Relaxed structures: Fd-3m C(110) on P42/mnm GeO2(110)

6 cells of C(110) on 3 of GeO2(110), with [1-1-1] along [1-10]; the film is strained by +0.9% and −1.1% in the plane and +0.2% along its normal. The learned potential PET-MAD placed the film on the substrate, for up to three pairs of terminations. DFT then relaxed up to 6 Å on each side of the interface, with the rest of the substrate held and the rest of the film rigid, and the same atoms of each slab alone.

The interface (C132Ge36H12O72), relaxed in r2SCAN+rVV10:
252
Lattice="0 6.2219 0 -8.6258 0 0 0 0 46.08" pbc="T T F"
O -5.753 0.003 6.686
O -2.878 0.003 6.686
O -0.003 0.003 6.686
O -7.189 1.957 7.784
O -4.314 1.957 7.784
O -1.438 1.957 7.784
O -7.19 4.259 7.775
O -4.315 4.259 7.775
O -1.44 4.259 7.775
Ge -7.191 6.22 7.761
Ge -4.315 6.22 7.761
Ge -1.44 6.22 7.761
Ge -5.752 3.109 8.071
Ge -2.877 3.109 8.071
Ge -0.002 3.109 8.071
O -5.75 6.217 9.126
O -2.875 6.217 9.126
O 0 6.217 9.126
O -5.751 3.111 9.868
O -2.876 3.111 9.868
O -0.001 3.111 9.868
Ge -5.751 6.221 10.999
Ge -2.876 6.221 10.999
Ge 0 6.221 10.999
O -7.189 1.223 11.052
O -4.313 1.223 11.052
O -1.438 1.223 11.052
Ge -7.188 3.11 11.107
Ge -4.313 3.11 11.107
Ge -1.438 3.11 11.107
O -7.188 4.997 11.057
O -4.313 4.997 11.057
O -1.438 4.997 11.057
O -5.751 3.111 12.264
O -2.875 3.111 12.264
O 0 3.111 12.264
O -5.751 0 12.955
O -2.875 0 12.955
O 0 0 12.955
Ge -7.188 0 14.165
Ge -4.313 0 14.165
Ge -1.438 0 14.165
O -7.188 1.901 14.165
O -4.313 1.901 14.165
O -1.438 1.901 14.165
Ge -5.751 3.111 14.165
Ge -2.875 3.111 14.165
Ge 0 3.111 14.165
O -7.188 4.321 14.165
O -4.313 4.321 14.165
O -1.438 4.321 14.165
O -5.751 0 15.375
O -2.875 0 15.375
O 0 0 15.375
O -5.751 3.111 16.066
O -2.875 3.111 16.066
O 0 3.111 16.066
Ge -5.751 0 17.276
Ge -2.875 0 17.276
Ge 0 0 17.276
O -7.188 1.21 17.276
O -4.313 1.21 17.276
O -1.438 1.21 17.276
Ge -7.188 3.111 17.276
Ge -4.313 3.111 17.276
Ge -1.438 3.111 17.276
O -7.188 5.012 17.276
O -4.313 5.012 17.276
O -1.438 5.012 17.276
O -5.751 3.111 18.486
O -2.875 3.111 18.486
O 0 3.111 18.486
O -5.751 0 19.177
O -2.875 0 19.177
O 0 0 19.177
Ge -5.753 3.104 20.317
Ge -7.179 0.006 20.403
Ge -4.305 0.003 20.433
Ge -1.445 0.009 20.4
O -7.204 1.913 20.368
O -4.307 1.91 20.366
O -1.425 1.909 20.351
Ge -2.861 3.104 20.378
Ge -0.011 3.105 20.382
O -7.2 4.311 20.429
O -4.311 4.309 20.407
O -1.425 4.317 20.415
O -5.759 0.047 21.599
O -2.848 0.037 21.606
O -0.001 0.053 21.612
O -5.786 2.992 22.204
O -2.824 3.012 22.293
O -0.048 2.999 22.392
O -4.282 4.941 23.19
Ge -4.344 3.07 23.267
O -7.175 5.009 23.338
Ge -7.167 3.076 23.372
O -1.431 4.945 23.385
O -4.311 1.161 23.497
Ge -0.002 6.169 23.51
O -1.456 1.17 23.599
Ge -5.684 6.104 23.623
Ge -2.874 6.107 23.642
O -7.147 1.165 23.67
Ge -1.485 3.1 23.671
O -5.697 3.461 24.571
O -3.323 3.049 24.708
O -8.131 3.3 24.86
C -3.226 5.424 25.708
C -3.061 3.836 25.83
C -4.684 5.948 25.841
C -0.141 6.013 25.819
C -6.046 3.255 25.923
C -1.657 3.287 25.948
C -7.465 3.844 25.937
C -4.738 1.197 26.046
C -0.317 1.209 26.08
C -5.97 1.785 26.071
C -1.561 1.831 26.085
C -7.535 5.349 26.067
C -2.45 5.911 27.021
C -2.458 1.217 27.067
C -3.843 1.795 27.072
C -3.851 3.333 27.086
C -5.281 3.862 27.099
C -0.945 3.867 27.122
C -5.312 5.385 27.113
C -1.002 5.392 27.072
C -6.772 1.213 27.151
C -8.143 1.792 27.163
C -8.162 3.328 27.193
C -6.736 5.9 27.159
C -4.577 1.25 28.389
C -0.276 1.253 28.409
C -6.008 1.764 28.404
C -1.705 1.769 28.392
C -6.005 3.322 28.385
C -1.704 3.329 28.386
C -7.444 3.847 28.414
C -3.139 3.847 28.366
C -7.464 5.392 28.417
C -3.141 5.396 28.353
C -4.575 5.917 28.372
C -0.278 5.924 28.374
C -6.734 1.25 29.645
C -2.421 1.25 29.645
C -8.172 1.769 29.645
C -3.859 1.769 29.645
C -8.172 3.324 29.645
C -3.859 3.324 29.645
C -5.297 3.843 29.645
C -0.984 3.843 29.645
C -5.297 5.398 29.645
C -0.984 5.398 29.645
C -6.734 5.917 29.645
C -2.421 5.917 29.645
C -4.578 1.25 30.906
C -0.265 1.25 30.906
C -6.015 1.769 30.906
C -1.702 1.769 30.906
C -6.015 3.324 30.906
C -1.702 3.324 30.906
C -7.453 3.843 30.906
C -3.14 3.843 30.906
C -7.453 5.398 30.906
C -3.14 5.398 30.906
C -4.578 5.917 30.906
C -0.265 5.917 30.906
C -6.734 1.25 32.166
C -2.421 1.25 32.166
C -8.172 1.769 32.166
C -3.859 1.769 32.166
C -8.172 3.324 32.166
C -3.859 3.324 32.166
C -5.297 3.843 32.166
C -0.984 3.843 32.166
C -5.297 5.398 32.166
C -0.984 5.398 32.166
C -6.734 5.917 32.166
C -2.421 5.917 32.166
C -4.578 1.25 33.426
C -0.265 1.25 33.426
C -6.015 1.769 33.426
C -1.702 1.769 33.426
C -6.015 3.324 33.426
C -1.702 3.324 33.426
C -7.453 3.843 33.426
C -3.14 3.843 33.426
C -7.453 5.398 33.426
C -3.14 5.398 33.426
C -4.578 5.917 33.426
C -0.265 5.917 33.426
C -6.734 1.25 34.686
C -2.421 1.25 34.686
C -8.172 1.769 34.686
C -3.859 1.769 34.686
C -8.172 3.324 34.686
C -3.859 3.324 34.686
C -5.297 3.843 34.686
C -0.984 3.843 34.686
C -5.297 5.398 34.686
C -0.984 5.398 34.686
C -6.734 5.917 34.686
C -2.421 5.917 34.686
C -4.577 1.25 35.941
C -0.264 1.25 35.941
C -6.016 1.769 35.941
C -1.703 1.769 35.941
C -6.015 3.324 35.941
C -1.702 3.324 35.941
C -7.454 3.843 35.941
C -3.141 3.843 35.941
C -7.452 5.398 35.941
C -3.139 5.398 35.941
C -4.578 5.917 35.941
C -0.265 5.917 35.941
C -6.736 1.248 37.198
C -2.423 1.248 37.198
C -8.169 1.771 37.197
C -3.857 1.771 37.197
C -8.174 3.322 37.198
C -3.861 3.322 37.198
C -5.294 3.845 37.197
C -0.981 3.845 37.197
C -5.298 5.396 37.198
C -0.985 5.396 37.198
C -6.732 5.918 37.197
C -2.419 5.918 37.197
C -4.589 1.237 38.427
C -0.276 1.237 38.427
C -6.002 1.783 38.427
C -1.689 1.783 38.427
C -6.026 3.311 38.427
C -1.714 3.311 38.427
C -7.439 3.857 38.427
C -3.126 3.857 38.427
C -7.464 5.385 38.427
C -3.151 5.385 38.427
C -4.564 5.931 38.427
C -0.251 5.931 38.427
H -6.495 1.441 39.338
H -2.183 1.441 39.338
H -8.404 1.581 39.335
H -4.091 1.581 39.335
H -7.933 3.515 39.338
H -3.62 3.515 39.338
H -5.528 3.655 39.335
H -1.216 3.655 39.335
H -5.058 5.589 39.338
H -0.745 5.589 39.338
H -6.966 5.728 39.335
H -2.653 5.728 39.335

The strained slab of Fd-3m C(110) alone (C132H12), relaxed in r2SCAN+rVV10:
144
Lattice="0 6.2219 0 -8.6258 0 0 0 0 26.88" pbc="T T F"
C -4.552 1.113 6.805
C -0.24 1.113 6.803
C -5.822 1.758 6.804
C -1.509 1.76 6.804
C -5.989 3.187 6.804
C -1.677 3.189 6.803
C -7.26 3.832 6.803
C -2.947 3.834 6.802
C -7.429 5.261 6.803
C -3.115 5.262 6.804
C -4.386 5.907 6.805
C -0.073 5.907 6.803
C -6.653 1.155 7.861
C -2.339 1.157 7.861
C -8.037 1.716 7.861
C -3.723 1.716 7.863
C -8.09 3.229 7.859
C -3.775 3.229 7.859
C -5.16 3.79 7.861
C -0.848 3.792 7.86
C -5.215 5.303 7.863
C -0.902 5.305 7.861
C -6.599 5.864 7.86
C -2.286 5.865 7.861
C -4.473 1.176 9.155
C -0.158 1.175 9.155
C -5.905 1.699 9.154
C -1.591 1.697 9.155
C -1.594 3.248 9.154
C -5.909 3.251 9.154
C -7.343 3.77 9.153
C -3.028 3.769 9.154
C -7.344 5.322 9.154
C -3.033 5.321 9.155
C -4.465 5.846 9.155
C -0.152 5.845 9.155
C -6.625 1.177 10.408
C -2.312 1.177 10.408
C -8.062 1.695 10.408
C -3.749 1.695 10.408
C -8.062 3.251 10.408
C -3.749 3.251 10.408
C -5.187 3.769 10.408
C -0.874 3.769 10.408
C -5.187 5.325 10.408
C -0.874 5.325 10.408
C -6.625 5.843 10.408
C -2.312 5.843 10.408
C -4.468 1.177 11.668
C -0.155 1.177 11.668
C -5.906 1.695 11.668
C -1.593 1.695 11.668
C -5.906 3.251 11.668
C -1.593 3.251 11.668
C -7.343 3.769 11.668
C -3.03 3.769 11.668
C -7.343 5.325 11.668
C -3.03 5.325 11.668
C -4.468 5.843 11.668
C -0.155 5.843 11.668
C -6.625 1.177 12.928
C -2.312 1.177 12.928
C -8.062 1.695 12.928
C -3.749 1.695 12.928
C -8.062 3.251 12.928
C -3.749 3.251 12.928
C -5.187 3.769 12.928
C -0.874 3.769 12.928
C -5.187 5.325 12.928
C -0.874 5.325 12.928
C -6.625 5.843 12.928
C -2.312 5.843 12.928
C -4.468 1.177 14.189
C -0.155 1.177 14.189
C -5.906 1.695 14.189
C -1.593 1.695 14.189
C -5.906 3.251 14.189
C -1.593 3.251 14.189
C -7.343 3.769 14.189
C -3.03 3.769 14.189
C -7.343 5.325 14.189
C -3.03 5.325 14.189
C -4.468 5.843 14.189
C -0.155 5.843 14.189
C -6.625 1.177 15.449
C -2.312 1.177 15.449
C -8.062 1.695 15.449
C -3.749 1.695 15.449
C -8.062 3.251 15.449
C -3.749 3.251 15.449
C -5.187 3.769 15.449
C -0.874 3.769 15.449
C -5.187 5.325 15.449
C -0.874 5.325 15.449
C -6.625 5.843 15.449
C -2.312 5.843 15.449
C -4.467 1.177 16.703
C -0.154 1.177 16.703
C -5.906 1.695 16.703
C -1.593 1.695 16.703
C -5.905 3.251 16.703
C -1.592 3.251 16.703
C -7.344 3.769 16.703
C -3.031 3.769 16.703
C -7.343 5.325 16.703
C -3.03 5.325 16.703
C -4.469 5.843 16.703
C -0.156 5.843 16.703
C -6.626 1.175 17.96
C -2.313 1.175 17.96
C -8.06 1.697 17.96
C -3.747 1.697 17.96
C -8.064 3.249 17.96
C -3.751 3.249 17.96
C -5.185 3.771 17.96
C -0.872 3.771 17.96
C -5.189 5.323 17.96
C -0.876 5.323 17.96
C -6.622 5.845 17.96
C -2.309 5.845 17.96
C -4.479 1.164 19.189
C -0.166 1.164 19.189
C -5.892 1.71 19.19
C -1.579 1.71 19.19
C -5.917 3.238 19.189
C -1.604 3.238 19.189
C -7.33 3.784 19.19
C -3.017 3.784 19.19
C -7.354 5.312 19.189
C -3.042 5.312 19.189
C -4.454 5.858 19.19
C -0.141 5.858 19.19
H -6.386 1.368 20.101
H -2.073 1.368 20.101
H -8.294 1.507 20.098
H -3.981 1.507 20.098
H -7.824 3.442 20.101
H -3.511 3.442 20.101
H -5.419 3.581 20.098
H -1.106 3.581 20.098
H -4.948 5.516 20.101
H -0.635 5.516 20.101
H -6.857 5.655 20.098
H -2.544 5.655 20.098
